Relaxed surfaces of BaSiN2 (Cmce)

Miller indices refer to the conventional cell with roughly a = 5.6 Å, b = 11.3 Å, c = 7.6 Å. A slab's termination, or an adsorbate's site, needn't be the most stable one. Unless it was free, the lattice is the bulk crystal's, which may come from another functional.

A (010) slab (8 Ba, 16 N and 8 Si atoms), relaxed in r2SCAN+rVV10:
32
Lattice="5.6 0 0 0 7.5742 0 0 0 25.2181" pbc="T T F"
Ba 2.8 4.159 7.978
Ba 0 7.202 7.978
N 0 4.441 8.612
N 2.8 6.921 8.612
N 1.4 1.894 8.708
N 4.2 1.894 8.708
Si 2.8 1.028 9.181
Si 0 2.759 9.181
Si 0 4.861 10.339
Si 2.8 6.5 10.339
N 2.8 0.594 10.914
N 0 3.193 10.914
N 1.4 5.681 10.896
N 4.2 5.681 10.896
Ba 0 0.527 11.651
Ba 2.8 3.26 11.651
Ba 0 4.314 13.567
Ba 2.8 7.047 13.567
N 1.4 1.894 14.322
N 4.2 1.894 14.322
N 2.8 4.382 14.304
N 0 6.98 14.304
Si 0 1.074 14.879
Si 2.8 2.713 14.879
Si 2.8 4.815 16.037
Si 0 6.546 16.037
N 1.4 5.681 16.51
N 4.2 5.681 16.51
N 0 0.654 16.606
N 2.8 3.134 16.606
Ba 2.8 0.372 17.24
Ba 0 3.415 17.24

A (010) slab (12 Ba, 24 N and 12 Si atoms), relaxed in r2SCAN+rVV10 with the first 20 atoms held:
48
Lattice="5.6 0 0 0 7.5742 0 0 0 30.8997" pbc="T T F"
Ba 0 0.489 11.636
Ba 2.8 3.298 11.636
Ba 0 4.276 13.582
Ba 2.8 7.085 13.582
N 1.4 1.894 14.348
N 4.2 1.894 14.348
N 2.8 4.397 14.294
N 0 6.965 14.294
Si 0 1.063 14.891
Si 2.8 2.724 14.891
Si 2.8 4.85 16.008
Si 0 6.511 16.008
N 0 0.61 16.605
N 2.8 3.178 16.605
N 1.4 5.681 16.551
N 4.2 5.681 16.551
Ba 2.8 0.489 17.318
Ba 0 3.298 17.318
Ba 2.8 4.276 19.263
Ba 0 7.085 19.263
Ba 2.8 4.159 7.969
Ba 0 7.202 7.969
N 0 4.438 8.606
N 2.8 6.924 8.606
N 1.4 1.894 8.701
N 4.2 1.894 8.701
Si 2.8 1.03 9.177
Si 0 2.757 9.177
Si 0 4.857 10.331
Si 2.8 6.504 10.331
N 2.8 0.597 10.909
N 0 3.19 10.909
N 1.4 5.681 10.882
N 4.2 5.681 10.882
N 1.4 1.894 20.018
N 4.2 1.894 20.018
N 0 4.384 19.991
N 2.8 6.977 19.991
Si 2.8 1.07 20.569
Si 0 2.717 20.569
Si 0 4.817 21.723
Si 2.8 6.544 21.723
N 1.4 5.681 22.198
N 4.2 5.681 22.198
N 2.8 0.65 22.294
N 0 3.137 22.294
Ba 0 0.372 22.93
Ba 2.8 3.415 22.93
